Relaxed structures from a DFT study of an O vacancy holding one H in amorphous In-Ga-Zn oxide (In:Ga:Zn = 10:1:1)

They can include metastable forms and reference structures, such as a clean host or a free molecule. Learned potentials proposed many of the starting structures, and made any amorphous part.

A periodic cell (Ga6HIn60O104Zn6, charge +1), relaxed in r2SCAN:
177
Lattice="13.4252 0 0 0 13.4252 0 0 0 13.4252" pbc="T T T"
O 6.231 10.294 0.045
O 6.935 5.891 0.058
O 11.422 12.466 0.137
O 5.734 0.373 0.258
O 2.062 0.631 0.281
In 10.425 3.3 0.255
O 12.44 3.688 0.469
In 0.523 2.159 0.631
O 2.826 9.246 0.625
O 0.793 6.033 0.701
In 9.042 6.102 0.762
O 9.94 1.396 0.925
In 2.534 7.165 0.851
O 10.997 6.9 1.015
In 3.832 13.276 1.147
In 6.129 2.306 1.278
O 3.903 5.584 1.376
O 0.918 11.225 1.441
In 3.065 3.737 1.466
In 7.203 12.791 1.533
In 12.359 10.597 1.601
O 10.448 9.716 1.729
O 4.134 2.04 1.797
O 9.425 4.276 1.821
In 5.865 5.993 1.836
In 11.177 0.188 2.022
In 12.929 5.019 1.966
In 5.635 9.918 2.044
O 1.187 3.511 2.261
O 13.218 1.092 2.366
O 5.429 12.039 2.385
O 7.23 1.221 2.638
O 6.2 4.016 2.61
In 2.189 9.922 2.566
O 7.929 6.33 2.684
O 8.955 12.465 2.663
O 5.623 7.819 2.76
O 2.769 12.366 2.813
O 2.312 7.697 2.857
In 11.179 7.877 2.85
O 12.926 8.973 2.877
O 7.517 9.688 2.893
O 12.123 12.102 3.036
In 0.781 12.805 3.192
In 8.164 4.306 3.439
In 9.358 10.527 3.402
O 12.564 6.351 3.521
Ga 7.649 7.963 3.536
O 4.117 9.885 3.526
O 12.103 3.671 3.72
In 8.589 0.689 4.048
In 0.44 2.502 4
O 10.654 0.89 4.065
O 9.553 8.361 4.08
In 3.958 7.81 4.242
Zn 5.223 3.916 4.315
In 0.663 7.813 4.273
In 4.082 11.92 4.357
O 1.562 9.699 4.549
O 1.753 1.044 4.67
Zn 10.86 2.699 4.802
O 4.556 5.758 4.758
O 8.871 2.851 4.89
O 4.751 0.483 5.075
O 0.983 4.183 5.127
O 10.295 11.228 5.098
O 0.139 12.263 5.197
O 3.802 3.234 5.338
O 6.905 4.525 5.272
In 12.573 5.139 5.295
O 7.237 7.559 5.294
In 11.575 12.814 5.278
O 2.339 7.153 5.501
Ga 3.312 1.505 5.592
In 2.715 5.044 5.72
O 8.007 10.021 5.916
O 5.376 11.226 5.883
O 8.166 13.27 5.879
O 12.593 1.341 6.005
O 13.298 6.911 6.08
O 2.702 12.03 6.084
In 5.978 6.233 6.343
O 4.653 8.046 6.327
In 9.05 8.261 6.291
In 1.033 10.594 6.285
In 6.219 13.131 6.302
Ga 7.946 3.515 6.42
O 11.195 4.023 6.454
O 10.61 6.98 6.464
In 6.197 9.382 6.541
In 0.905 0.142 6.693
O 12.667 9.603 6.884
In 9.161 11.399 6.867
Ga 12.144 7.905 7.089
H 7.161 2.417 7.333
O 2.541 1.239 7.357
O 8.609 4.801 7.517
In 2.78 7.772 7.522
O 10.876 12.47 7.534
In 12.121 2.552 7.67
O 2.58 5.605 7.744
In 3.885 11.275 7.658
O 7.03 7.633 7.926
O 2.342 9.785 7.872
O 0.379 11.933 7.942
O 0.244 3.96 7.97
In 10.528 5.511 7.974
O 9.952 9.496 7.992
Zn 11.964 10.941 8.126
O 5.29 12.983 8.101
O 5.764 4.995 8.15
O 5.6 10.173 8.444
O 8.19 12.083 8.611
O 3.869 2.932 8.731
O 12.202 6.937 8.688
In 1.743 2.734 8.821
O 0.058 1.43 8.926
O 10.581 1.764 8.916
In 0.567 5.694 8.991
In 7.581 5.872 9.062
In 3.87 0.622 9.239
In 5.909 3.031 9.197
In 9.71 13.305 9.195
In 3.905 5.204 9.335
O 4.122 7.343 9.263
Zn 6.423 11.797 9.288
O 1.384 7.581 9.365
O 3.095 12.105 9.449
O 10.948 4.303 9.649
O 9.448 6.698 9.58
In 5.897 8.472 9.671
In 1.271 11.121 9.66
In 9.631 8.862 9.94
O 12.563 10.3 9.92
O 7.624 3.906 10.137
O 5.633 1.276 10.23
In 9.448 2.937 10.347
O 1.983 4.426 10.266
In 13.106 8.292 10.474
In 12.233 1.39 10.568
O 2.55 1.393 10.709
O 7.646 9.131 10.725
O 8.602 0.916 10.805
O 6.514 6.518 10.78
O 11.133 12.998 10.751
In 2.949 8.134 10.858
O 4.813 4.111 10.959
O 13.101 6.036 11.05
In 10.95 5.864 11.063
O 4.622 9.342 11.196
O 1.452 9.544 11.185
O 6.248 11.868 11.212
O 11.146 7.96 11.255
Zn 3.237 3.083 11.451
O 0.79 12.148 11.569
O 9.926 10.343 11.667
In 6.745 0.609 11.839
O 10.744 2.239 11.828
In 11.967 11.347 11.762
Ga 1.577 0.377 11.95
In 6.594 4.561 11.949
O 0.089 1.47 12.124
Zn 7.4 7.544 12.09
In 1.167 5.216 12.234
O 2.726 6.652 12.227
In 7.913 10.705 12.186
Ga 4.941 10.857 12.189
O 9.674 4.912 12.427
In 9.958 0.266 12.547
O 6.953 2.707 12.843
O 3.556 11.803 12.913
O 2.142 3.492 13.006
O 12.56 9.775 13.034
In 1.709 10.698 12.964
O 8.186 12.64 13.048
In 10.653 8.745 13.199
O 8.689 8.043 13.306

A periodic cell (Ga6HIn60O104Zn6, charge +1), relaxed in HSE06:
177
Lattice="13.4252 0 0 0 13.4252 0 0 0 13.4252" pbc="T T T"
O 6.24 10.256 0.049
O 6.934 5.888 0.06
O 11.402 12.502 0.11
O 5.733 0.38 0.26
O 2.089 0.646 0.263
In 10.439 3.309 0.262
O 12.444 3.665 0.511
In 0.542 2.158 0.623
O 2.78 9.221 0.616
O 0.81 6.022 0.685
In 9.049 6.099 0.755
In 2.539 7.154 0.85
O 9.97 1.406 0.931
O 10.986 6.916 1.023
In 3.836 13.274 1.14
In 6.132 2.314 1.286
In 3.084 3.749 1.417
O 3.922 5.59 1.367
O 0.933 11.197 1.449
In 7.194 12.808 1.532
In 12.38 10.559 1.626
O 10.462 9.712 1.74
O 4.141 2.065 1.768
O 9.409 4.277 1.807
In 5.881 5.999 1.837
In 11.217 0.199 2.002
In 12.965 5.015 1.956
In 5.671 9.922 2.068
O 1.22 3.514 2.231
O 13.254 1.085 2.354
O 5.437 12.029 2.37
O 7.245 1.233 2.628
O 6.208 4.027 2.615
In 2.2 9.897 2.557
O 7.942 6.332 2.688
O 8.917 12.453 2.665
O 5.632 7.81 2.778
O 2.772 12.402 2.815
O 2.327 7.684 2.858
In 11.178 7.857 2.855
O 12.917 8.939 2.888
O 7.533 9.67 2.921
O 12.135 12.1 3.001
In 0.78 12.791 3.189
In 8.17 4.307 3.432
In 9.37 10.534 3.382
O 12.568 6.319 3.501
O 4.114 9.883 3.506
Ga 7.669 7.949 3.562
O 12.141 3.635 3.739
In 8.598 0.678 4.032
In 0.493 2.521 3.958
O 10.656 0.867 4.054
O 9.575 8.37 4.089
In 3.966 7.803 4.244
Zn 5.24 3.927 4.34
In 0.675 7.802 4.261
In 4.054 11.908 4.36
O 1.538 9.704 4.526
O 1.73 1.057 4.69
Zn 10.882 2.672 4.813
O 4.566 5.762 4.793
O 8.89 2.869 4.879
O 4.717 0.465 5.086
O 1.018 4.199 5.092
O 10.261 11.261 5.091
O 0.123 12.26 5.182
O 3.802 3.231 5.341
O 6.926 4.537 5.272
In 12.6 5.112 5.281
O 7.277 7.558 5.324
In 11.566 12.816 5.295
O 2.346 7.158 5.501
Ga 3.297 1.51 5.604
In 2.731 5.049 5.725
O 5.353 11.215 5.882
O 8.119 13.28 5.851
O 13.281 6.905 6.029
O 7.993 10.028 5.968
O 12.55 1.297 6.076
O 2.685 12.015 6.077
O 4.669 8.047 6.311
In 9.081 8.306 6.283
In 1.025 10.584 6.274
In 6.188 13.117 6.291
Ga 7.963 3.523 6.413
In 6.001 6.241 6.352
O 11.228 4.034 6.469
O 10.599 7.004 6.494
In 6.191 9.384 6.57
In 0.894 0.127 6.678
O 12.672 9.588 6.887
In 9.135 11.437 6.865
Ga 12.162 7.887 7.075
H 7.181 2.414 7.318
O 2.508 1.235 7.358
O 8.61 4.804 7.528
In 2.801 7.772 7.514
O 10.853 12.459 7.543
In 12.123 2.558 7.7
O 2.596 5.617 7.735
In 3.864 11.272 7.654
O 2.347 9.769 7.833
O 0.375 11.924 7.931
O 0.264 3.96 7.968
In 10.521 5.518 7.969
O 6.982 7.618 7.955
O 9.937 9.523 8.021
Zn 11.942 10.918 8.125
O 5.268 12.976 8.089
O 5.765 4.983 8.154
O 5.58 10.172 8.454
O 8.174 12.136 8.598
O 3.867 2.903 8.738
O 12.223 6.923 8.67
In 1.739 2.728 8.823
O 10.567 1.769 8.926
O 0.037 1.474 8.985
In 0.574 5.687 8.996
In 7.581 5.869 9.07
In 3.867 0.62 9.234
In 5.9 3.036 9.217
In 9.708 13.316 9.205
In 3.91 5.209 9.318
O 4.109 7.343 9.272
Zn 6.414 11.803 9.287
O 1.378 7.576 9.367
O 3.066 12.115 9.423
O 10.924 4.318 9.645
O 9.444 6.706 9.582
In 5.885 8.469 9.68
In 1.245 11.149 9.669
In 9.615 8.856 9.95
O 12.561 10.313 9.935
O 7.622 3.902 10.147
O 5.636 1.267 10.22
O 1.997 4.435 10.247
In 9.446 2.94 10.343
In 13.1 8.298 10.437
In 12.217 1.386 10.604
O 2.553 1.383 10.703
O 7.633 9.132 10.731
O 8.597 0.923 10.827
O 6.522 6.509 10.784
O 11.118 13.002 10.755
O 4.812 4.122 10.939
In 2.934 8.142 10.854
O 13.102 6.021 11.038
In 10.953 5.873 11.053
O 11.161 7.965 11.244
O 4.614 9.329 11.202
O 1.447 9.555 11.171
O 6.243 11.857 11.221
Zn 3.233 3.085 11.424
O 0.801 12.15 11.58
O 9.905 10.332 11.673
In 6.732 0.617 11.842
O 10.73 2.251 11.83
In 11.931 11.348 11.775
Ga 1.577 0.381 11.947
In 6.577 4.573 11.946
O 0.088 1.461 12.14
Zn 7.382 7.557 12.101
In 1.184 5.238 12.212
O 2.724 6.669 12.222
In 7.904 10.716 12.184
Ga 4.949 10.833 12.205
O 9.721 4.926 12.442
In 9.936 0.282 12.557
O 6.899 2.723 12.842
O 3.567 11.771 12.937
O 2.143 3.511 12.98
In 1.711 10.695 12.96
O 12.526 9.797 13.052
O 8.171 12.645 13.051
In 10.652 8.739 13.203
O 8.709 8.017 13.293

A periodic cell (Ga6HIn60O104Zn6, charge -1), relaxed in r2SCAN:
177
Lattice="13.4252 0 0 0 13.4252 0 0 0 13.4252" pbc="T T T"
O 6.21 10.21 0.005
O 5.781 0.312 0.249
In 10.386 3.23 0.198
O 11.411 12.389 0.175
O 12.349 3.868 0.347
In 0.373 2.332 0.54
O 0.735 6.201 0.639
O 1.866 0.406 0.713
In 9.026 6.015 0.709
O 3.065 9.234 0.822
O 9.896 1.333 0.86
In 2.559 7.16 0.962
O 11.006 6.806 1.139
In 6.163 2.263 1.239
In 3.912 13.192 1.18
In 3.02 3.649 1.471
O 3.842 5.516 1.46
O 0.964 11.063 1.451
In 7.234 12.734 1.521
O 4.147 1.978 1.657
O 9.398 4.217 1.732
In 5.852 5.917 1.723
In 12.389 10.516 1.709
O 10.443 9.672 1.769
In 12.785 5.227 1.853
In 11.123 0.125 1.998
In 5.532 9.827 1.987
O 12.988 1.258 2.171
O 1.082 3.678 2.154
O 5.458 11.962 2.339
O 7.233 1.17 2.621
O 6.206 3.972 2.559
O 7.898 6.28 2.63
O 5.553 7.728 2.672
O 8.964 12.41 2.659
In 0.936 13.053 2.651
O 7.432 9.619 2.85
In 2.286 9.98 2.758
O 2.853 12.175 2.848
O 2.301 7.704 2.976
In 11.122 7.842 2.98
O 12.361 12.17 3.003
O 12.826 8.992 3.094
In 8.176 4.247 3.368
In 9.254 10.446 3.396
Ga 7.608 7.897 3.511
O 12.57 6.365 3.583
O 12.027 3.725 3.738
O 4.247 9.833 3.709
In 0.382 2.628 3.846
O 10.644 0.741 4.018
O 1.765 1.133 3.971
In 8.567 0.676 4.071
O 9.451 8.325 4.09
Zn 5.319 3.875 4.342
In 4.014 7.742 4.305
In 0.655 7.829 4.396
In 4.206 11.926 4.451
O 9.042 2.857 4.691
O 1.577 9.684 4.693
Zn 10.996 2.514 4.811
O 4.657 5.735 4.848
O 3.681 3.219 4.949
O 4.649 0.544 4.995
O 10.23 11.226 5.033
O 0.963 4.214 5.089
In 11.659 12.665 5.107
Ga 3.092 1.492 5.213
O 7.011 4.365 5.273
O 7.144 7.594 5.265
In 12.542 5.13 5.36
O 0.201 12.501 5.415
O 2.368 7.08 5.619
In 2.757 4.991 5.655
O 7.993 13.335 5.88
O 8.025 9.993 6.001
O 5.531 11.499 6.008
O 12.336 1.548 6.091
O 2.805 12.011 6.126
O 13.272 6.925 6.158
Ga 8.428 3.653 6.34
In 1.069 10.782 6.343
In 6.117 6.157 6.381
O 10.624 7.119 6.422
O 4.659 8.088 6.367
In 6.105 9.534 6.428
In 6.045 0.272 6.546
O 10.975 4.171 6.468
In 8.908 8.204 6.472
In 9.017 11.606 6.73
O 2.137 1.575 6.814
O 12.728 9.682 6.872
In 0.494 0.344 7.057
Ga 12.122 8.015 7.111
O 8.517 5.296 7.229
H 8.625 2.53 7.394
In 2.804 7.836 7.534
O 10.835 12.404 7.516
In 11.915 2.777 7.775
O 0.05 4.161 7.793
O 2.648 5.121 7.757
In 3.89 11.354 7.762
O 7.092 7.596 7.93
In 10.477 5.69 7.965
O 2.326 9.84 7.976
O 5.734 4.866 8.121
O 10.09 9.399 8.094
O 0.31 11.986 8.137
Zn 11.861 10.852 8.166
In 1.811 3.044 8.306
O 5.211 12.961 8.329
O 5.59 10.131 8.435
In 5.946 2.572 8.494
O 12.174 7.037 8.729
O 8.244 12.011 8.653
O 0.139 1.634 8.865
O 10.68 1.661 9.035
O 3.708 2.57 9.039
In 0.525 5.699 9.015
In 7.556 5.751 9.071
O 4.117 7.251 9.191
In 9.798 13.195 9.23
O 1.425 7.537 9.3
Zn 6.471 11.728 9.261
In 3.999 5.085 9.402
O 10.908 4.28 9.515
In 5.92 8.418 9.61
O 3.029 12.08 9.592
O 9.414 6.647 9.659
In 1.252 11.038 9.744
In 3.968 0.51 9.774
O 7.63 3.803 10.019
In 9.652 8.816 10.012
O 12.575 10.227 9.982
O 5.761 1.435 10.332
O 1.889 4.416 10.252
In 9.445 2.865 10.356
In 12.351 1.317 10.542
In 13.089 8.23 10.503
O 6.446 6.467 10.709
O 7.641 9.063 10.748
O 8.697 0.811 10.826
In 2.985 8.044 10.816
O 11.256 12.913 10.769
In 10.949 5.797 11.039
O 13.097 6.032 11.044
O 4.609 9.311 11.132
O 4.564 4.248 11.215
O 6.241 11.835 11.199
O 11.14 7.886 11.335
O 1.453 9.396 11.257
Zn 3.113 2.979 11.384
O 2.916 1.062 11.456
O 9.936 10.287 11.724
In 6.82 0.586 11.845
O 10.84 2.202 11.789
In 6.519 4.358 11.802
In 12.016 11.257 11.85
O 0.793 11.978 11.756
Zn 7.379 7.412 12.056
O 0.136 1.307 12.168
In 1.222 5.262 12.23
In 7.9 10.651 12.178
Ga 4.941 10.813 12.153
Ga 1.59 0.151 12.304
O 2.762 6.699 12.309
O 9.673 4.841 12.361
In 10.01 0.193 12.512
O 7.095 2.638 12.849
O 3.554 11.747 12.926
O 2.029 3.468 13.012
In 1.799 10.493 13.043
O 8.22 12.565 13.04
O 12.547 9.675 13.141
O 8.7 7.921 13.271
In 10.65 8.678 13.265
O 6.918 5.75 13.368

A periodic cell (Ga6HIn60O104Zn6, charge -1), relaxed in HSE06:
177
Lattice="13.4252 0 0 0 13.4252 0 0 0 13.4252" pbc="T T T"
O 6.229 10.156 0.017
O 5.774 0.318 0.242
In 10.377 3.25 0.216
O 11.402 12.432 0.163
O 12.325 3.904 0.344
In 0.36 2.403 0.462
O 0.8 6.254 0.546
O 1.912 0.395 0.689
In 9.035 6.029 0.716
O 2.964 9.221 0.814
O 9.904 1.357 0.866
In 2.633 7.155 0.96
O 11.035 6.822 1.119
In 3.929 13.149 1.151
In 6.144 2.271 1.255
In 3.032 3.636 1.379
O 3.87 5.476 1.397
O 0.974 11.095 1.446
In 7.218 12.749 1.509
O 4.142 1.982 1.646
O 9.375 4.245 1.737
In 12.822 5.344 1.717
In 5.862 5.934 1.744
In 12.413 10.545 1.717
O 10.478 9.703 1.767
In 11.191 0.188 1.96
In 5.598 9.797 2.038
O 13.034 1.294 2.078
O 1.098 3.732 2.062
O 5.474 11.922 2.294
O 7.232 1.179 2.603
O 6.216 3.987 2.572
O 5.357 7.73 2.551
In 0.977 13.091 2.57
O 7.891 6.299 2.674
In 2.28 9.979 2.747
O 8.904 12.387 2.658
O 2.866 12.186 2.834
In 11.188 7.853 2.945
O 2.302 7.672 2.981
O 12.88 8.983 3.035
O 7.446 9.537 2.967
O 12.402 12.224 2.977
In 8.176 4.249 3.383
In 9.276 10.454 3.377
O 12.594 6.331 3.505
In 0.421 2.693 3.738
Ga 7.828 7.867 3.652
O 4.23 9.841 3.707
O 12.029 3.655 3.793
O 1.727 1.156 3.944
In 8.578 0.669 4.026
O 10.644 0.75 3.958
O 9.588 8.367 4.077
In 4.007 7.742 4.286
Zn 5.311 3.885 4.351
In 0.676 7.819 4.366
In 4.162 11.914 4.458
O 9.037 2.867 4.702
O 1.544 9.687 4.674
Zn 10.989 2.479 4.876
O 4.662 5.749 4.864
O 4.579 0.527 5.005
O 3.686 3.216 4.99
O 0.992 4.237 5.036
O 10.18 11.324 5.011
In 11.663 12.694 5.058
Ga 3.042 1.503 5.205
O 7.008 4.375 5.284
In 12.553 5.098 5.297
O 7.241 7.577 5.353
O 0.165 12.488 5.473
In 2.768 4.999 5.654
O 2.371 7.087 5.653
O 7.946 13.393 5.83
O 5.564 11.525 5.941
O 13.198 6.924 6.046
O 8.051 9.994 6.125
O 2.81 11.92 6.129
O 12.195 1.458 6.196
O 4.7 8.105 6.329
In 1.038 10.765 6.346
Ga 8.379 3.618 6.357
In 6.133 6.155 6.387
In 6.097 9.586 6.372
In 6.001 0.251 6.516
O 11.036 4.197 6.494
O 10.542 7.169 6.516
In 8.968 11.71 6.697
O 2.053 1.549 6.785
In 8.855 8.248 6.797
O 12.707 9.661 6.901
In 0.409 0.332 7.106
Ga 12.117 7.985 7.083
O 8.529 5.22 7.299
H 8.572 2.461 7.377
In 2.843 7.867 7.523
O 10.779 12.364 7.579
O 2.688 5.045 7.74
In 11.91 2.789 7.816
O 0.083 4.132 7.812
In 3.859 11.321 7.784
In 10.484 5.67 7.977
O 7.116 7.563 8.002
O 2.305 9.822 7.975
O 5.743 4.873 8.124
O 10.059 9.406 8.25
Zn 11.805 10.812 8.194
O 0.306 11.966 8.157
In 1.821 3.017 8.272
O 5.157 12.936 8.292
O 5.585 10.118 8.403
In 5.848 2.521 8.459
O 8.165 12.152 8.594
O 12.222 7.015 8.702
O 0.111 1.629 8.894
In 0.547 5.677 9.014
O 10.658 1.669 9.062
O 3.653 2.472 9.057
In 7.568 5.716 9.116
O 4.128 7.274 9.167
In 9.768 13.207 9.246
O 1.452 7.51 9.288
Zn 6.442 11.738 9.256
In 4.015 5.13 9.385
O 10.931 4.277 9.533
In 5.936 8.427 9.617
O 3.019 12.029 9.611
O 9.438 6.629 9.686
In 3.956 0.444 9.79
In 1.223 11.037 9.76
O 12.568 10.217 10.013
O 7.67 3.83 10.107
In 9.653 8.773 10.129
O 1.94 4.457 10.227
O 5.755 1.37 10.295
In 9.455 2.87 10.376
In 13.098 8.215 10.453
In 12.321 1.302 10.556
O 6.448 6.478 10.722
In 2.991 8.067 10.797
O 7.635 9.064 10.786
O 11.223 12.912 10.784
O 8.691 0.827 10.865
O 13.128 6.023 11.027
O 4.594 4.218 11.14
In 10.983 5.784 11.053
O 4.623 9.3 11.121
O 1.447 9.388 11.241
O 6.242 11.81 11.206
Zn 3.126 2.953 11.301
O 11.186 7.869 11.364
O 2.92 1.032 11.455
In 6.804 0.612 11.847
O 10.837 2.209 11.81
In 6.504 4.386 11.823
O 9.925 10.27 11.777
O 0.785 11.977 11.761
In 11.998 11.267 11.859
Zn 7.339 7.436 12.106
O 0.138 1.306 12.152
In 1.323 5.312 12.163
In 7.893 10.665 12.194
Ga 4.958 10.776 12.172
Ga 1.585 0.149 12.301
O 2.859 6.718 12.284
O 9.717 4.867 12.395
In 9.986 0.21 12.528
O 7.022 2.656 12.86
O 2.032 3.479 12.94
O 3.563 11.696 12.929
In 1.772 10.486 13.034
O 8.205 12.573 13.041
O 12.543 9.721 13.161
O 8.74 7.904 13.268
In 10.673 8.693 13.279
O 6.922 5.768 13.389

A periodic cell (Ga6HIn60O104Zn6, charge +1), relaxed in r2SCAN:
177
Lattice="13.4252 0 0 0 13.4252 0 0 0 13.4252" pbc="T T T"
O 5.816 0.335 0.206
O 11.444 12.413 0.231
In 10.348 3.233 0.271
O 12.291 3.96 0.322
In 0.335 2.452 0.477
O 0.784 6.339 0.531
O 1.927 0.437 0.677
In 9.002 6.02 0.713
O 9.85 1.332 0.922
O 3.208 9.294 0.872
In 2.63 7.208 0.972
O 10.985 6.834 1.123
In 3.942 13.227 1.134
In 6.193 2.268 1.235
O 0.943 11.061 1.447
In 2.987 3.637 1.544
O 3.809 5.506 1.52
In 7.216 12.675 1.5
O 4.169 2.001 1.634
In 12.789 5.416 1.705
In 5.826 5.89 1.679
O 9.33 4.222 1.794
O 10.388 9.706 1.821
In 5.414 9.817 1.83
In 12.34 10.577 1.757
In 11.161 0.188 2.033
O 12.993 1.323 2.08
O 1.014 3.775 2.117
O 5.391 11.946 2.231
O 5.508 7.745 2.547
O 6.217 3.971 2.57
O 7.845 6.297 2.597
In 0.954 13.127 2.572
O 7.115 1.094 2.654
O 8.926 12.415 2.708
O 7.35 9.705 2.794
In 2.239 10.017 2.774
O 2.825 12.209 2.816
O 2.202 7.761 2.956
In 11.062 7.881 2.975
O 12.408 12.258 3.05
O 12.723 9.077 3.184
Ga 7.425 7.948 3.342
In 8.156 4.316 3.47
O 12.541 6.399 3.506
In 9.183 10.46 3.478
O 4.235 9.823 3.664
In 0.26 2.686 3.773
O 11.874 3.694 3.817
O 1.691 1.216 3.933
In 8.602 0.739 3.952
O 9.325 8.264 4.047
O 10.647 0.825 4.056
Zn 5.204 3.988 4.258
In 3.895 7.803 4.291
In 4.226 11.906 4.321
In 0.558 7.917 4.444
O 1.581 9.717 4.708
O 4.494 5.813 4.802
O 4.561 0.573 4.947
O 8.824 2.826 4.927
Zn 10.875 2.586 5.029
O 3.628 3.274 4.954
O 0.88 4.225 5.064
O 6.894 7.664 5.104
O 10.243 11.267 5.081
Ga 3.014 1.555 5.182
In 11.687 12.733 5.17
O 6.861 4.578 5.253
In 12.48 5.187 5.283
O 5.94 11.54 5.458
O 0.243 12.493 5.53
In 2.636 5.036 5.641
O 2.26 7.138 5.65
O 8.033 0.18 5.945
O 13.082 7.001 6.119
O 8.135 9.84 6.144
O 3.085 11.772 6.149
O 12.236 1.452 6.194
In 8.716 7.888 6.182
In 6.108 9.618 6.179
In 5.968 0 6.314
In 5.856 6.275 6.39
O 4.595 8.19 6.363
In 1.172 10.796 6.391
H 8.39 0.868 6.523
Ga 7.816 3.505 6.456
O 11.116 4.156 6.528
O 10.508 7.095 6.535
O 2.126 1.546 6.82
O 12.843 9.684 6.941
In 9.506 11.021 7.045
In 0.453 0.362 7.148
Ga 11.999 8.1 7.208
O 8.585 4.877 7.417
In 2.76 7.82 7.57
O 11.041 12.372 7.611
O 2.701 5.218 7.744
In 12.018 2.79 7.844
O 0.193 4.119 7.845
O 7.114 7.457 7.796
In 3.924 11.241 7.935
In 10.505 5.596 8.003
O 5.733 4.917 8.124
O 2.347 9.815 8.13
O 10.428 9.427 8.206
O 0.539 12.001 8.237
O 5.31 12.965 8.178
In 1.946 3.041 8.314
O 5.743 10.179 8.252
Zn 12.184 10.916 8.309
In 6.153 2.752 8.625
O 8.407 11.958 8.594
O 3.933 2.534 8.799
O 12.204 7.021 8.76
O 0.189 1.633 8.93
O 10.671 1.692 9.033
In 0.542 5.698 9.027
In 7.591 5.755 9.059
O 4.176 7.299 9.158
Zn 6.619 11.768 9.165
In 9.888 13.193 9.245
In 4.036 5.153 9.417
O 1.48 7.507 9.395
In 5.992 8.456 9.484
O 11.004 4.256 9.606
In 4.073 0.564 9.679
O 9.455 6.624 9.664
O 3.228 12.074 9.721
In 1.397 11.04 9.876
In 9.748 8.77 10.041
O 7.657 3.8 10.053
O 12.728 10.234 10.099
O 5.923 1.367 10.191
O 2.036 4.397 10.236
In 9.498 2.877 10.424
In 12.371 1.336 10.584
In 13.159 8.215 10.568
O 7.704 9.083 10.633
O 6.46 6.511 10.663
O 8.758 0.803 10.838
In 3.091 8.082 10.832
O 11.314 12.921 10.813
O 4.672 9.423 10.955
O 4.676 4.15 11.122
In 11.008 5.777 11.102
O 13.171 6.004 11.06
O 6.324 11.888 11.091
O 2.974 1.114 11.351
O 11.2 7.86 11.382
O 1.552 9.387 11.369
Zn 3.163 3.011 11.459
O 9.975 10.281 11.717
In 6.881 0.597 11.832
In 6.577 4.379 11.828
O 0.867 12.023 11.79
O 10.869 2.179 11.869
In 12.079 11.276 11.906
Zn 7.395 7.45 12.002
Ga 4.988 10.898 12.024
O 0.224 1.378 12.145
In 7.936 10.658 12.114
In 1.365 5.331 12.196
Ga 1.67 0.216 12.271
O 2.957 6.708 12.322
O 9.656 4.818 12.375
In 10.031 0.187 12.557
O 7.14 2.64 12.847
O 3.614 11.792 12.867
O 2.068 3.525 13.032
O 8.245 12.545 13.044
In 1.892 10.551 13.092
O 8.695 7.926 13.242
O 12.514 9.695 13.211
O 6.914 5.776 13.344
In 10.631 8.72 13.285
O 6.219 10.236 13.314
